Relaxed surfaces of CrTi23O48 (P1)

Miller indices refer to the conventional cell with roughly a = 6.4 Å, b = 7.5 Å, c = 19.6 Å, alpha = 90.0°, beta = 106.2°, gamma = 73.0°. A slab's termination, or an adsorbate's site, needn't be the most stable one. Unless it was free, the lattice is the bulk crystal's, which may come from another functional.

A (001) slab (1 Cr, 48 O and 23 Ti atoms, net moment 2 μB), relaxed in r2SCAN+U with the first 24 atoms held:
72
Lattice="6.3816 0 0 2.1866 7.1609 0 0 0 31.8724" pbc="T T F"
O 4.553 0.556 6.1
O 5.645 4.141 6.115
O 0.844 1.697 6.341
O 2.935 3.017 6.315
O 4.024 6.593 6.314
O 1.937 5.275 6.361
Ti 6.23 0.042 6.633
Ti 2.848 1.084 6.65
Ti 7.321 3.623 6.632
Ti 3.943 4.664 6.685
O 6.086 0.085 8.444
O 2.972 1.048 8.417
O 7.166 3.669 8.447
O 4.091 4.619 8.452
Ti 6.288 0.022 10.206
Ti 7.407 3.59 10.196
Ti 2.824 1.074 10.252
O 2.928 3.013 10.278
Ti 3.918 4.667 10.307
O 4.018 6.594 10.275
O 0.819 1.699 10.599
O 1.931 5.273 10.617
O 4.529 0.54 10.753
O 5.655 4.118 10.825
O 2.693 1.146 12.363
O 3.826 4.735 12.382
O 1.151 3.57 12.546
O 2.198 7.154 12.508
O 5.39 2.28 12.812
Cr 5.646 4.212 12.79
O 6.456 5.814 12.801
Ti 4.41 0.655 12.867
Ti 0.935 1.663 12.931
Ti 2.129 5.235 12.921
O 5.429 4.18 14.632
O 4.272 0.605 14.699
O 1.148 1.564 14.667
O 2.26 5.196 14.672
Ti 5.574 4.137 16.373
Ti 4.479 0.553 16.465
Ti 1.018 1.623 16.526
O 1.119 3.549 16.519
Ti 2.121 5.197 16.523
O 2.201 7.134 16.549
O 5.389 2.242 16.854
O 6.478 5.812 16.859
O 2.729 1.096 17.002
O 3.833 4.67 16.987
O 0.889 1.665 18.625
O 1.986 5.238 18.62
O 4.61 0.518 18.764
O 5.705 4.098 18.798
Ti 2.602 1.133 19.147
O 3.602 2.782 19.082
Ti 3.703 4.712 19.14
Ti 6.609 5.774 19.149
O 4.697 6.366 19.081
Ti 5.514 2.205 19.154
O 5.711 2.126 20.926
O 6.813 5.731 20.923
O 2.464 1.174 20.969
O 3.557 4.754 20.963
Ti 2.588 1.136 22.744
Ti 5.585 2.176 22.734
Ti 3.682 4.717 22.737
Ti 6.68 5.76 22.731
O 4.591 0.524 23.037
O 5.687 4.104 23.023
O 3.597 2.786 23.088
O 4.689 6.366 23.086
O 0.883 1.661 23.275
O 1.977 5.242 23.27

A (001) slab with H added as an adsorbate (1 Cr, 1 H, 48 O and 23 Ti atoms, net moment 3 μB), relaxed in r2SCAN+U with the first 24 atoms held:
73
Lattice="6.3816 0 0 2.1866 7.1609 0 0 0 31.8724" pbc="T T F"
O 0.889 1.66 6.1
O 1.983 5.239 6.104
O 4.598 0.522 6.335
O 3.604 2.784 6.295
O 5.693 4.102 6.349
O 4.695 6.364 6.298
Ti 2.594 1.134 6.646
Ti 5.592 2.174 6.629
Ti 6.688 5.757 6.631
Ti 3.689 4.714 6.654
O 2.468 1.174 8.416
O 5.724 2.122 8.441
O 3.561 4.751 8.422
O 6.827 5.726 8.444
Ti 5.521 2.203 10.202
Ti 6.617 5.771 10.205
Ti 2.605 1.132 10.252
O 3.6 2.783 10.271
Ti 3.707 4.71 10.261
O 4.694 6.366 10.269
O 4.607 0.519 10.613
O 5.702 4.099 10.581
O 0.893 1.664 10.751
O 1.99 5.237 10.755
O 2.722 1.098 12.375
O 3.818 4.678 12.382
O 5.403 2.229 12.518
O 6.496 5.815 12.512
Ti 1.008 1.64 12.842
Ti 2.112 5.211 12.842
Ti 4.479 0.553 12.906
O 1.131 3.543 12.872
O 2.205 7.131 12.852
Ti 5.572 4.14 13.003
O 4.242 0.625 14.67
O 1.16 1.549 14.727
O 5.422 4.186 14.705
O 2.272 5.18 14.72
Ti 0.908 1.648 16.442
Ti 2.048 5.224 16.441
Ti 4.392 0.565 16.497
O 5.416 2.18 16.583
Cr 5.594 4.131 16.606
O 6.537 5.849 16.591
O 1.152 3.535 16.923
O 2.246 7.118 16.978
O 2.691 1.102 17.089
O 3.769 4.699 17.081
O 4.546 0.545 18.729
O 5.647 4.114 18.651
O 0.817 1.679 18.872
O 1.909 5.265 18.872
Ti 3.915 4.657 19.017
Ti 2.832 1.075 19.1
O 2.916 2.992 19.141
Ti 7.396 3.575 19.136
Ti 8.492 7.158 19.118
O 4.029 6.574 19.178
O 7.101 3.654 20.946
O 6.126 0.061 20.988
O 3.009 1.067 21.039
O 4.052 4.549 20.998
Ti 6.288 0.009 22.722
Ti 2.9 0.971 22.747
Ti 7.211 3.627 22.711
Ti 3.949 4.7 22.693
O 0.991 1.738 23.029
O 2.026 5.12 23.003
O 4.055 6.57 23.125
O 4.645 0.482 23.346
O 5.657 4.174 23.358
O 3.347 2.854 23.46
H 4.158 2.645 23.947

A (001) slab with H added as an adsorbate (1 Cr, 1 H, 48 O and 23 Ti atoms, net moment 3 μB), relaxed in r2SCAN+U with the first 24 atoms held:
73
Lattice="6.3816 0 0 2.1866 7.1609 0 0 0 31.8724" pbc="T T F"
O 0.889 1.66 6.1
O 1.983 5.239 6.104
O 4.598 0.522 6.335
O 3.604 2.784 6.295
O 5.693 4.102 6.349
O 4.695 6.364 6.298
Ti 2.594 1.134 6.646
Ti 5.592 2.174 6.629
Ti 6.688 5.757 6.631
Ti 3.689 4.714 6.654
O 2.468 1.174 8.416
O 5.724 2.122 8.441
O 3.561 4.751 8.422
O 6.827 5.726 8.444
Ti 5.521 2.203 10.202
Ti 6.617 5.771 10.205
Ti 2.605 1.132 10.252
O 3.6 2.783 10.271
Ti 3.707 4.71 10.261
O 4.694 6.366 10.269
O 4.607 0.519 10.613
O 5.702 4.099 10.581
O 0.893 1.664 10.751
O 1.99 5.237 10.755
O 2.722 1.098 12.375
O 3.819 4.678 12.382
O 5.403 2.229 12.516
O 6.496 5.815 12.512
Ti 1.008 1.639 12.842
Ti 2.111 5.209 12.843
Ti 4.48 0.553 12.904
O 1.13 3.542 12.871
O 2.206 7.13 12.851
Ti 5.572 4.14 13.003
O 4.245 0.625 14.669
O 1.156 1.552 14.726
O 5.426 4.185 14.705
O 2.271 5.179 14.719
Ti 0.906 1.648 16.442
Ti 2.048 5.224 16.441
Ti 4.396 0.563 16.495
O 5.414 2.182 16.584
Cr 5.6 4.13 16.606
O 6.538 5.848 16.589
O 1.153 3.536 16.922
O 2.244 7.119 16.971
O 2.689 1.097 17.081
O 3.776 4.704 17.077
O 4.543 0.542 18.722
O 5.655 4.117 18.661
O 0.814 1.681 18.868
O 1.908 5.265 18.869
Ti 3.916 4.659 19.004
Ti 2.829 1.074 19.086
O 2.918 2.992 19.121
Ti 7.403 3.574 19.148
Ti 8.488 7.16 19.126
O 4.027 6.575 19.181
O 6.101 0.064 20.982
O 2.992 1.093 21.023
O 7.165 3.635 20.974
O 4.041 4.541 20.99
Ti 6.242 0.015 22.725
Ti 2.873 0.966 22.725
Ti 7.246 3.611 22.741
Ti 3.96 4.713 22.678
O 2.012 5.18 23.031
O 0.939 1.693 23.06
O 4.062 6.564 23.088
O 4.593 0.497 23.341
O 5.657 4.154 23.337
O 3.142 2.925 23.396
H 3.421 2.866 24.318

A (001) slab with H added as an adsorbate (1 Cr, 1 H, 48 O and 23 Ti atoms, net moment 3 μB), relaxed in r2SCAN+U with the first 24 atoms held:
73
Lattice="6.3816 0 0 2.1866 7.1609 0 0 0 31.8724" pbc="T T F"
O 0.889 1.66 6.1
O 1.983 5.239 6.104
O 4.598 0.522 6.335
O 3.604 2.784 6.295
O 5.693 4.102 6.349
O 4.695 6.364 6.298
Ti 2.594 1.134 6.646
Ti 5.592 2.174 6.629
Ti 6.688 5.757 6.631
Ti 3.689 4.714 6.654
O 2.468 1.174 8.416
O 5.724 2.122 8.441
O 3.561 4.751 8.422
O 6.827 5.726 8.444
Ti 5.521 2.203 10.202
Ti 6.617 5.771 10.205
Ti 2.605 1.132 10.252
O 3.6 2.783 10.271
Ti 3.707 4.71 10.261
O 4.694 6.366 10.269
O 4.607 0.519 10.613
O 5.702 4.099 10.581
O 0.893 1.664 10.751
O 1.99 5.237 10.755
O 2.722 1.099 12.373
O 3.819 4.678 12.382
O 5.403 2.231 12.519
O 6.495 5.814 12.513
Ti 1.008 1.641 12.84
Ti 2.112 5.211 12.838
Ti 4.479 0.554 12.905
O 1.129 3.544 12.871
O 2.206 7.13 12.853
Ti 5.572 4.14 13.008
O 4.243 0.625 14.667
O 1.162 1.556 14.724
O 5.424 4.187 14.712
O 2.278 5.172 14.718
Ti 0.915 1.646 16.44
Ti 2.052 5.222 16.436
Ti 4.39 0.567 16.496
O 5.422 2.18 16.584
Cr 5.595 4.13 16.614
O 6.543 5.847 16.591
O 1.155 3.537 16.941
O 2.257 7.113 16.971
O 2.694 1.109 17.077
O 3.767 4.69 17.092
O 4.554 0.545 18.7
O 5.653 4.111 18.673
O 0.826 1.681 18.87
O 1.9 5.264 18.903
Ti 3.921 4.659 19.028
Ti 6.311 -0.001 19.099
Ti 2.844 1.067 19.11
Ti 7.412 3.567 19.131
O 4.024 6.573 19.148
O 2.922 2.993 19.155
O 6.111 0.128 20.971
O 3.048 0.996 20.998
O 7.13 3.589 20.981
O 4.017 4.615 21.013
Ti 2.946 1.032 22.726
Ti 7.256 3.688 22.722
Ti 3.87 4.654 22.707
Ti 8.391 7.12 22.7
O 2.758 2.928 23.043
O 3.909 6.711 23.043
O 1.88 5.258 23.073
O 5.548 4.172 23.32
O 4.525 0.477 23.373
O 6.787 1.814 23.435
H 5.96 2.035 23.889

A (001) slab with H added as an adsorbate (1 Cr, 1 H, 48 O and 23 Ti atoms, net moment 3 μB), relaxed in r2SCAN+U with the first 24 atoms held:
73
Lattice="6.3816 0 0 2.1866 7.1609 0 0 0 31.8724" pbc="T T F"
O 4.553 0.556 6.1
O 5.645 4.141 6.115
O 0.844 1.697 6.341
O 2.935 3.017 6.315
O 4.024 6.593 6.314
O 1.937 5.275 6.361
Ti 6.23 0.042 6.633
Ti 2.848 1.084 6.65
Ti 7.321 3.623 6.632
Ti 3.943 4.664 6.685
O 6.086 0.085 8.444
O 2.972 1.048 8.417
O 7.166 3.669 8.447
O 4.091 4.619 8.452
Ti 6.288 0.022 10.206
Ti 7.407 3.59 10.196
Ti 2.824 1.074 10.252
O 2.928 3.013 10.278
Ti 3.918 4.667 10.307
O 4.018 6.594 10.275
O 0.819 1.699 10.599
O 1.931 5.273 10.617
O 4.529 0.54 10.753
O 5.655 4.118 10.825
O 2.689 1.119 12.375
O 3.778 4.708 12.391
O 2.243 7.133 12.493
O 1.154 3.551 12.567
Ti 4.395 0.559 12.832
Cr 5.603 4.143 12.798
Ti 0.91 1.662 12.911
O 5.424 2.191 12.863
Ti 2.097 5.228 12.893
O 6.528 5.867 12.864
O 1.173 1.562 14.714
O 5.416 4.197 14.743
O 2.287 5.194 14.717
O 4.246 0.654 14.772
Ti 5.577 4.155 16.415
Ti 4.475 0.573 16.464
Ti 1.012 1.649 16.491
Ti 2.109 5.228 16.483
O 1.11 3.561 16.586
O 8.565 7.155 16.602
O 5.383 2.253 16.982
O 6.479 5.834 16.965
O 2.707 1.111 17.111
O 3.811 4.691 17.091
O 1.973 5.257 18.719
O 0.867 1.676 18.755
O 4.592 0.54 18.896
O 5.691 4.114 18.911
Ti 2.581 1.14 19.126
Ti 5.495 2.225 19.133
Ti 3.683 4.725 19.098
Ti 6.602 5.796 19.137
O 3.568 2.808 19.182
O 4.679 6.386 19.164
O 5.655 2.165 21.014
O 3.556 4.812 21.039
O 6.866 5.722 20.968
O 2.412 1.166 21.064
Ti 5.507 2.207 22.746
Ti 3.651 4.67 22.741
Ti 6.773 5.748 22.727
Ti 2.516 1.247 22.773
O 5.572 4.261 23.039
O 4.421 0.475 23.053
O 3.549 2.805 23.174
O 0.771 1.74 23.367
O 1.944 5.194 23.389
O 4.236 6.528 23.477
H 3.419 6.746 23.95

A (001) slab with H added as an adsorbate (1 Cr, 1 H, 48 O and 23 Ti atoms, net moment 3 μB), relaxed in r2SCAN+U with the first 24 atoms held:
73
Lattice="6.3816 0 0 2.1866 7.1609 0 0 0 31.8724" pbc="T T F"
O 4.553 0.556 6.1
O 5.645 4.141 6.115
O 0.844 1.697 6.341
O 2.935 3.017 6.315
O 4.024 6.593 6.314
O 1.937 5.275 6.361
Ti 6.23 0.042 6.633
Ti 2.848 1.084 6.65
Ti 7.321 3.623 6.632
Ti 3.943 4.664 6.685
O 6.086 0.085 8.444
O 2.972 1.048 8.417
O 7.166 3.669 8.447
O 4.091 4.619 8.452
Ti 6.288 0.022 10.206
Ti 7.407 3.59 10.196
Ti 2.824 1.074 10.252
O 2.928 3.013 10.278
Ti 3.918 4.667 10.307
O 4.018 6.594 10.275
O 0.819 1.699 10.599
O 1.931 5.273 10.617
O 4.529 0.54 10.753
O 5.655 4.118 10.825
O 2.689 1.12 12.374
O 3.777 4.709 12.392
O 2.243 7.133 12.493
O 1.154 3.552 12.568
Ti 4.396 0.56 12.83
Cr 5.603 4.144 12.797
Ti 0.91 1.661 12.911
O 5.423 2.192 12.864
Ti 2.097 5.227 12.895
O 6.53 5.866 12.862
O 1.17 1.562 14.712
O 5.414 4.205 14.744
O 2.288 5.193 14.721
O 4.247 0.645 14.77
Ti 5.575 4.156 16.414
Ti 4.47 0.574 16.462
Ti 1.016 1.647 16.492
Ti 2.112 5.228 16.487
O 1.106 3.564 16.587
O 8.561 7.154 16.604
O 5.374 2.256 16.975
O 6.478 5.832 16.983
O 2.706 1.104 17.098
O 3.812 4.698 17.102
O 0.862 1.678 18.724
O 1.968 5.259 18.752
O 4.584 0.539 18.893
O 5.7 4.115 18.937
Ti 2.571 1.147 19.138
Ti 5.491 2.222 19.114
Ti 3.68 4.724 19.113
Ti 6.589 5.804 19.131
O 3.575 2.809 19.157
O 4.674 6.385 19.174
O 2.379 1.221 21.026
O 5.679 2.103 20.991
O 6.831 5.785 21.006
O 3.598 4.752 21.057
Ti 5.59 2.262 22.72
Ti 6.723 5.688 22.741
Ti 2.47 1.184 22.757
Ti 3.731 4.724 22.76
O 3.692 2.671 23.082
O 5.722 4.118 23.114
O 4.837 6.447 23.082
O 5.007 0.405 23.438
O 0.891 1.742 23.394
O 2.057 5.205 23.354
H 5.823 0.186 23.911

A (001) slab with H added as an adsorbate (1 Cr, 1 H, 48 O and 23 Ti atoms, net moment 3 μB), relaxed in r2SCAN+U with the first 24 atoms held:
73
Lattice="6.3816 0 0 2.1866 7.1609 0 0 0 31.8724" pbc="T T F"
O 4.553 0.556 6.1
O 5.645 4.141 6.115
O 0.844 1.697 6.341
O 2.935 3.017 6.315
O 4.024 6.593 6.314
O 1.937 5.275 6.361
Ti 6.23 0.042 6.633
Ti 2.848 1.084 6.65
Ti 7.321 3.623 6.632
Ti 3.943 4.664 6.685
O 6.086 0.085 8.444
O 2.972 1.048 8.417
O 7.166 3.669 8.447
O 4.091 4.619 8.452
Ti 6.288 0.022 10.206
Ti 7.407 3.59 10.196
Ti 2.824 1.074 10.252
O 2.928 3.013 10.278
Ti 3.918 4.667 10.307
O 4.018 6.594 10.275
O 0.819 1.699 10.599
O 1.931 5.273 10.617
O 4.529 0.54 10.753
O 5.655 4.118 10.825
O 2.689 1.119 12.375
O 3.778 4.71 12.391
O 2.243 7.135 12.493
O 1.154 3.553 12.567
Ti 4.396 0.561 12.833
Cr 5.604 4.144 12.798
Ti 0.911 1.663 12.913
O 5.424 2.193 12.865
Ti 2.097 5.23 12.892
O 6.53 5.867 12.862
O 1.173 1.568 14.714
O 5.419 4.208 14.743
O 2.287 5.197 14.718
O 4.248 0.65 14.771
Ti 5.577 4.156 16.414
Ti 4.476 0.587 16.466
Ti 1.016 1.654 16.495
Ti 2.112 5.236 16.482
O 1.112 3.571 16.588
O 8.566 7.158 16.606
O 5.386 2.261 16.968
O 6.48 5.839 16.981
O 2.71 1.113 17.103
O 3.812 4.704 17.098
O 0.872 1.681 18.738
O 1.969 5.264 18.754
O 4.592 0.547 18.88
O 5.696 4.123 18.921
Ti 2.583 1.153 19.137
Ti 5.502 2.227 19.147
Ti 3.686 4.726 19.099
Ti 6.591 5.81 19.11
O 3.582 2.814 19.155
O 4.672 6.393 19.177
O 5.695 2.135 20.995
O 6.798 5.793 20.992
O 2.47 1.226 21.05
O 3.565 4.751 21.051
Ti 5.588 2.174 22.748
Ti 3.792 4.674 22.737
Ti 6.568 5.852 22.708
Ti 2.577 1.191 22.772
O 4.636 0.515 23.113
O 5.676 4.13 23.054
O 4.675 6.388 23.1
O 3.622 2.786 23.178
O 0.911 1.776 23.362
O 1.887 5 23.456
H 1.6 4.129 23.776

A (001) slab with H added as an adsorbate (1 Cr, 1 H, 48 O and 23 Ti atoms, net moment 3 μB), relaxed in r2SCAN+U with the first 24 atoms held:
73
Lattice="6.3816 0 0 2.1866 7.1609 0 0 0 31.8724" pbc="T T F"
O 0.889 1.66 6.1
O 1.983 5.239 6.104
O 4.598 0.522 6.335
O 3.604 2.784 6.295
O 5.693 4.102 6.349
O 4.695 6.364 6.298
Ti 2.594 1.134 6.646
Ti 5.592 2.174 6.629
Ti 6.688 5.757 6.631
Ti 3.689 4.714 6.654
O 2.468 1.174 8.416
O 5.724 2.122 8.441
O 3.561 4.751 8.422
O 6.827 5.726 8.444
Ti 5.521 2.203 10.202
Ti 6.617 5.771 10.205
Ti 2.605 1.132 10.252
O 3.6 2.783 10.271
Ti 3.707 4.71 10.261
O 4.694 6.366 10.269
O 4.607 0.519 10.613
O 5.702 4.099 10.581
O 0.893 1.664 10.751
O 1.99 5.237 10.755
O 2.723 1.095 12.373
O 3.821 4.676 12.382
O 5.397 2.232 12.521
O 6.489 5.817 12.516
Ti 1.01 1.627 12.846
Ti 2.113 5.197 12.843
Ti 4.479 0.554 12.905
O 1.13 3.544 12.867
O 2.207 7.131 12.852
Ti 5.572 4.14 13.007
O 4.243 0.625 14.671
O 1.164 1.557 14.726
O 5.429 4.186 14.713
O 2.274 5.175 14.719
Ti 0.916 1.64 16.446
Ti 2.052 5.232 16.441
Ti 4.393 0.572 16.493
O 5.423 2.178 16.591
Cr 5.6 4.134 16.609
O 6.544 5.846 16.599
O 1.162 3.535 16.937
O 2.259 7.114 16.961
O 2.696 1.107 17.086
O 3.776 4.69 17.088
O 4.549 0.538 18.716
O 5.66 4.111 18.676
O 0.823 1.681 18.851
O 1.909 5.262 18.871
Ti 3.919 4.654 19.014
Ti 6.3 0.004 19.138
Ti 2.836 1.057 19.11
Ti 7.412 3.571 19.115
O 4.026 6.575 19.146
O 2.934 2.993 19.166
O 6.106 0.093 20.979
O 2.95 1 21.026
O 7.182 3.606 20.974
O 4.066 4.64 21.011
Ti 6.21 0.047 22.734
Ti 2.839 1.026 22.745
Ti 7.428 3.536 22.695
Ti 3.829 4.705 22.69
O 1.888 5.253 23.014
O 0.843 1.662 23.106
O 2.908 2.995 23.075
O 4.033 6.551 23.138
O 4.569 0.613 23.348
O 5.558 3.87 23.442
H 5.279 3.006 23.785
